Relaxed structures: Fm-3m ErAs(100) on Fm-3m Rh(100)

4 cells of ErAs(100) on 9 of Rh(100), with [01-1] along [011]; the film is strained by −0.8% and −0.8% in the plane and +0.5% along its normal. The learned potential PET-MAD placed the film on the substrate, for up to three pairs of terminations. DFT then relaxed up to 6 Å on each side of the interface, with the rest of the substrate held and the rest of the film rigid, and the same atoms of each slab alone.

The interface (20 As, 20 Er and 63 Rh atoms), relaxed in r2SCAN+rVV10:
103
Lattice="8.0494 0 0 0 8.0494 0 0 0 38.4" pbc="T T F"
Rh 0.005 2.68 6.552
Rh 2.688 2.68 6.552
Rh 5.371 2.68 6.552
Rh 0.005 5.363 6.552
Rh 2.688 5.363 6.552
Rh 5.371 5.363 6.552
Rh 0.005 8.046 6.552
Rh 2.688 8.046 6.552
Rh 5.371 8.046 6.552
Rh 1.343 1.339 8.361
Rh 4.026 1.339 8.361
Rh 6.71 1.339 8.361
Rh 1.343 4.022 8.361
Rh 4.026 4.022 8.361
Rh 6.71 4.022 8.361
Rh 1.343 6.706 8.361
Rh 4.026 6.706 8.361
Rh 6.71 6.706 8.361
Rh 0.001 0 10.254
Rh 2.684 0 10.254
Rh 5.367 0 10.254
Rh 0.001 2.683 10.254
Rh 2.684 2.683 10.254
Rh 5.367 2.683 10.254
Rh 0.001 5.366 10.254
Rh 2.684 5.366 10.254
Rh 5.367 5.366 10.254
Rh 1.342 1.342 12.148
Rh 4.025 1.342 12.148
Rh 6.708 1.342 12.148
Rh 1.342 4.025 12.148
Rh 4.025 4.025 12.148
Rh 6.708 4.025 12.148
Rh 1.342 6.708 12.148
Rh 4.025 6.708 12.148
Rh 6.708 6.708 12.148
Rh 2.696 2.696 14.053
Rh 5.366 2.693 14.072
Rh 8.036 2.696 14.053
Rh 2.693 5.366 14.072
Rh 5.366 5.366 14.074
Rh 8.04 5.366 14.072
Rh 2.696 8.037 14.053
Rh 5.366 8.04 14.072
Rh 8.036 8.037 14.053
Rh 1.341 1.342 15.846
Rh 4.038 1.341 15.939
Rh 6.695 1.342 15.938
Rh 1.341 4.038 15.938
Rh 1.341 6.695 15.939
Rh 4.035 4.035 16.001
Rh 6.697 4.035 16.001
Rh 4.035 6.698 16.001
Rh 6.698 6.698 16.001
Rh 0.008 0.009 17.746
Rh 2.674 0.009 17.746
Rh 0.009 2.675 17.746
Rh 2.674 2.674 17.746
Rh 5.366 -0.001 17.904
Rh 5.366 2.684 17.904
Rh -0.001 5.366 17.904
Rh 2.683 5.366 17.904
Rh 5.366 5.366 17.929
As 1.341 1.341 19.42
As 5.366 1.341 20.078
As 1.341 5.366 20.078
Er 3.427 3.428 20.215
Er 7.304 3.428 20.215
Er 3.428 7.304 20.215
Er 7.303 7.304 20.215
As 5.366 5.366 20.35
Er 5.365 1.341 23.018
As 3.336 3.336 23.044
As 7.396 3.336 23.044
Er 1.341 5.366 23.017
As 3.336 7.396 23.044
As 7.395 7.396 23.043
Er 1.341 1.341 23.134
Er 5.365 5.366 23.105
As 1.341 1.341 25.914
As 5.366 1.341 25.914
Er 3.353 3.354 25.914
Er 7.378 3.354 25.914
As 1.341 5.366 25.914
As 5.366 5.366 25.914
Er 3.353 7.378 25.914
Er 7.378 7.378 25.914
Er 1.339 1.343 28.842
Er 5.363 1.343 28.842
As 3.35 3.355 28.809
As 7.375 3.355 28.809
Er 1.339 5.367 28.842
Er 5.363 5.367 28.842
As 3.35 7.38 28.809
As 7.375 7.38 28.809
Er 3.35 3.358 31.65
Er 7.375 3.358 31.65
Er 3.35 7.383 31.65
Er 7.375 7.383 31.65
As 1.339 1.345 31.802
As 5.364 1.345 31.802
As 1.339 5.37 31.802
As 5.364 5.37 31.802

The strained slab of Fm-3m ErAs(100) alone (20 As and 20 Er atoms), relaxed in r2SCAN+rVV10:
40
Lattice="8.0494 0 0 0 8.0494 0 0 0 25.6" pbc="T T F"
As 1.342 1.34 6.989
As 5.366 1.34 6.989
As 1.342 5.364 6.989
As 5.366 5.364 6.989
Er 3.354 3.352 7.155
Er 7.379 3.352 7.155
Er 3.354 7.377 7.155
Er 7.379 7.377 7.155
Er 1.342 1.34 9.911
Er 5.367 1.34 9.911
As 3.354 3.352 9.945
As 7.379 3.352 9.945
Er 1.342 5.364 9.911
Er 5.367 5.364 9.911
As 3.354 7.377 9.945
As 7.379 7.377 9.945
As 1.342 1.339 12.8
As 5.367 1.339 12.8
Er 3.354 3.352 12.8
Er 7.379 3.352 12.8
As 1.342 5.364 12.8
As 5.367 5.364 12.8
Er 3.354 7.376 12.8
Er 7.379 7.376 12.8
Er 1.34 1.341 15.727
Er 5.364 1.341 15.727
As 3.351 3.353 15.695
As 7.376 3.353 15.695
Er 1.34 5.365 15.727
Er 5.364 5.365 15.727
As 3.351 7.378 15.695
As 7.376 7.378 15.695
Er 3.351 3.356 18.536
Er 7.376 3.356 18.536
Er 3.351 7.381 18.536
Er 7.376 7.381 18.536
As 1.34 1.343 18.688
As 5.365 1.343 18.688
As 1.34 5.368 18.688
As 5.365 5.368 18.688
